Relaxed structures from a DFT study of a regular O atom near the interface of amorphous SiO2 on amorphous InGaZnO4

They can include metastable forms and reference structures, such as a clean host or a free molecule. Learned potentials proposed many of the starting structures, and made any amorphous part.

A reaction's end (Ga20HIn20O150Si35Zn20, charge +1), relaxed in r2SCAN:
246
Lattice="11 0 0 0 11 0 0 0 26.3236" pbc="T T T"
O 6.875 4.558 0.009
Si 9.321 10.096 0.116
O 4.747 10.301 0.053
O 7.628 9.978 0.18
O 6.717 1.905 0.417
O 9.768 0.563 0.474
O 1.544 7.492 0.51
Zn 8.84 2.161 0.596
O 4.635 3.768 0.571
Zn 0.447 5.799 0.563
Ga 6.278 0.165 0.714
O 2.153 2.51 0.71
O 2.101 10.426 0.801
In 5.393 5.814 0.921
O 9.541 6.039 0.982
O 6.608 7.502 1.166
O 9.998 9.046 1.185
Zn 3.007 3.879 1.948
In 8.608 7.584 1.866
Ga 0.921 8.734 1.88
In 1.901 1.01 2.174
O 9.054 3.261 2.166
O 1.077 4.749 2.176
O 6.052 10.781 2.479
O 4.304 5.421 2.684
Zn 4.62 9.372 2.676
Ga 10.698 3.636 2.84
O 2.732 8.457 2.829
O -0.001 7.484 3.083
O 0.74 10.255 3.122
O 5.998 2.858 3.154
O 0.468 2.044 3.313
O 3.515 10.93 3.32
O 3.149 2.539 3.416
Zn 7.86 2.521 3.445
O 8.163 8.54 3.66
Ga 5.553 4.522 3.781
Zn 3.673 6.996 3.752
Zn 7.432 10.296 3.812
O 7.018 5.636 3.913
Zn 0.846 5.912 3.865
In 5.041 1.208 3.977
Ga 2.251 9.842 4.135
O 8.557 0.849 4.184
O 5.143 8.231 4.272
O 10.378 4.555 4.485
In 10.637 0.624 4.601
Zn 6.846 7.41 4.843
In 9.97 8.164 4.762
O 2.429 6.144 4.964
Ga 2.546 2.208 5.136
O 6.208 10.905 5.257
O 1.73 0.561 5.374
In 8.419 4.955 5.365
O 7.316 3.166 5.541
O 4.769 4.581 5.455
O 2.593 9.016 5.71
O 10.462 9.875 5.72
O 4.246 1.873 5.882
O 8.595 6.973 5.865
Zn 5.096 9.333 5.939
O 0.199 7.042 6.124
In 7.917 1.224 6.297
O 10.106 1.858 6.282
O 1.865 3.551 6.254
Zn 10.874 3.654 6.28
Ga 3.163 4.954 6.308
Ga 1.926 7.492 6.491
Ga 5.675 3.505 6.698
O 6.214 7.942 6.985
In 1.967 10.485 7.223
O 9.473 4.779 7.284
O 6.159 1.842 7.547
O 3.055 6.386 7.462
Ga 10.006 6.637 7.499
O 4.263 10.143 7.513
Ga 4.514 0.983 7.613
O 6.612 4.893 7.639
Zn 9.942 9.908 7.563
O 8.066 10.55 7.57
O 3.997 3.852 7.906
Ga 7.527 8.81 7.922
O 2.744 1.213 8.188
O 1.624 8.628 8.227
Zn 10.379 1.674 8.304
Zn 5.69 6.565 8.339
O 9.247 8.155 8.292
O 8.516 2.221 8.431
O 0.28 10.972 8.435
Ga 2.401 2.975 8.477
Ga 7.985 4.023 8.584
O 0.58 3.238 8.763
O 0.363 6.18 8.793
Ga 6.893 1.422 9.329
In 2.297 6.941 9.412
O 5.076 0.724 9.585
Ga 10.796 4.674 9.648
O 4.373 7.613 9.571
O 6.839 9.002 9.646
In 4.811 9.623 9.571
Zn 4.849 3.948 9.808
Zn 0.639 9.431 9.815
O 6.656 3.25 9.899
O 8.965 4.892 9.918
O 3.149 2.935 10.273
O 6.326 6.027 10.352
O 3.458 5.464 10.534
O 7.667 0.665 10.833
O 10.271 10.281 10.848
In 8.321 9.606 10.951
In 3.246 1.042 11.055
O 1.388 8.051 11.083
O 3.332 10.003 11.063
Ga 7.956 5.836 11.202
Ga 4.793 6.582 11.18
O 0.546 4.964 11.321
O 9.783 2.49 11.412
Zn 2.355 4.181 11.53
O 8.944 7.313 11.681
Ga 10.595 0.864 11.78
In 7.733 2.635 11.772
O 1.316 1.481 11.945
In 0.163 6.902 12.345
O 5.712 2.517 12.354
O 4.882 8.045 12.449
Zn 10.543 3.841 12.603
O 7.645 4.631 12.562
In 2.691 8.922 12.8
O 7.593 9.487 12.905
O 3.628 1.158 13.148
O 4.567 5.615 13.099
H 4.887 7.364 13.169
O 9.96 0.06 13.39
O 2.221 6.831 13.374
O 2.407 4.122 13.461
Si 5.136 1.591 13.585
O 10.241 5.513 13.641
Zn 8.536 7.885 13.597
O 5.984 0.197 13.694
Zn 7.977 0.247 13.739
O 10.438 8.395 13.683
Ga 5.849 9.323 13.739
O 1.389 10.175 13.832
In 6.054 4.23 13.935
Si 3.099 5.546 13.909
In 1.862 1.966 14.004
O 8.23 2.14 13.997
O 10.863 2.699 14.132
Si 10.841 9.892 14.158
O 4.091 9.269 14.54
O 6.671 7.838 14.557
O 5.195 2.576 14.831
Si 9.475 2.568 14.973
Si 9.792 5.466 15.196
O 8.694 6.67 15.429
O 9.101 4.047 15.535
O 3.404 5.616 15.495
O 6.382 5.345 15.562
Si 7.052 6.756 15.723
O 10.326 10.023 15.701
O 2.129 1.995 15.976
O 0.077 5.688 16.125
Si 4.055 9.707 16.133
O 9.725 1.554 16.2
O 5.38 10.622 16.28
O 7.887 10.783 16.476
O 2.737 10.5 16.581
Si 9.492 0.02 16.661
Si 3.589 5.108 17.035
O 4.401 3.737 17.084
O 4.283 8.447 17.094
Si 2.469 1.01 17.176
O 6.714 7.368 17.171
Si 6.51 0.198 17.269
O 6.32 1.792 17.434
Si 0.587 5.524 17.643
O 2.093 4.94 17.654
Si 5.28 7.486 17.931
O 3.793 1.419 18.035
Si 4.967 2.534 17.972
O 4.449 6.11 17.981
O 1.256 0.972 18.239
O 9.923 10.783 18.186
O 0.582 7.019 18.271
O 10.571 4.577 18.483
O 6.454 10.512 18.732
Si 10.903 0.743 19.062
O 10.047 2.1 19.282
O 5.36 3.105 19.442
O 5.707 8.075 19.384
O 2.605 8.132 19.61
Si 1.156 7.409 19.719
Si 10.321 3.61 19.759
Si 5.858 9.612 19.93
O 3.112 4.022 20.421
O 4.338 9.99 20.358
O 0.25 0.067 20.476
O 0.16 8.428 20.483
O 1.337 6.053 20.569
O 0.641 3.541 20.675
Si 4.691 3.869 20.681
O 9.098 4.155 20.697
O 5.245 5.384 20.875
Si 3.321 8.85 20.883
Si 1.768 4.593 21.085
Si 0.592 9.75 21.331
O 6.734 9.788 21.267
O 2.163 9.61 21.715
O 4.031 7.682 21.774
O 4.936 3.034 22.043
Si 5.002 6.426 22.087
Si 8.808 3.986 22.281
O 6.469 6.977 22.438
O 7.52 3.057 22.529
O 1.922 4.722 22.682
O 10.811 9.831 22.721
Si 6.743 10.383 22.793
O 6.061 0.849 22.866
O 8.887 8.055 22.872
Si 6.093 2.447 22.999
O 10.145 3.43 22.997
O 8.529 5.421 23.052
O 8.319 10.623 23.133
Si 7.839 6.898 23.245
O 4.37 5.578 23.347
Si 9.427 9.492 23.428
O 6.062 9.387 23.846
Si 2.918 5.059 23.892
O 5.771 2.893 24.528
Si 10.56 3.43 24.568
O 2.345 6.337 24.728
O 0.73 2.343 24.806
O 2.966 3.692 24.779
O 7.56 6.936 24.855
O 9.714 9.445 25.01
O 2.985 0.919 25.116
O 2.828 9.083 25.061
O 10.896 4.919 25.171
O 9.123 3.16 25.317
Si 2.239 2.365 25.413
In 8.699 5.261 25.621
In 6.163 8.466 25.637
Si 2.742 7.574 25.697
Si 3.147 10.471 25.881
Si 5.942 3.222 26.099
O 4.294 7.284 26.181
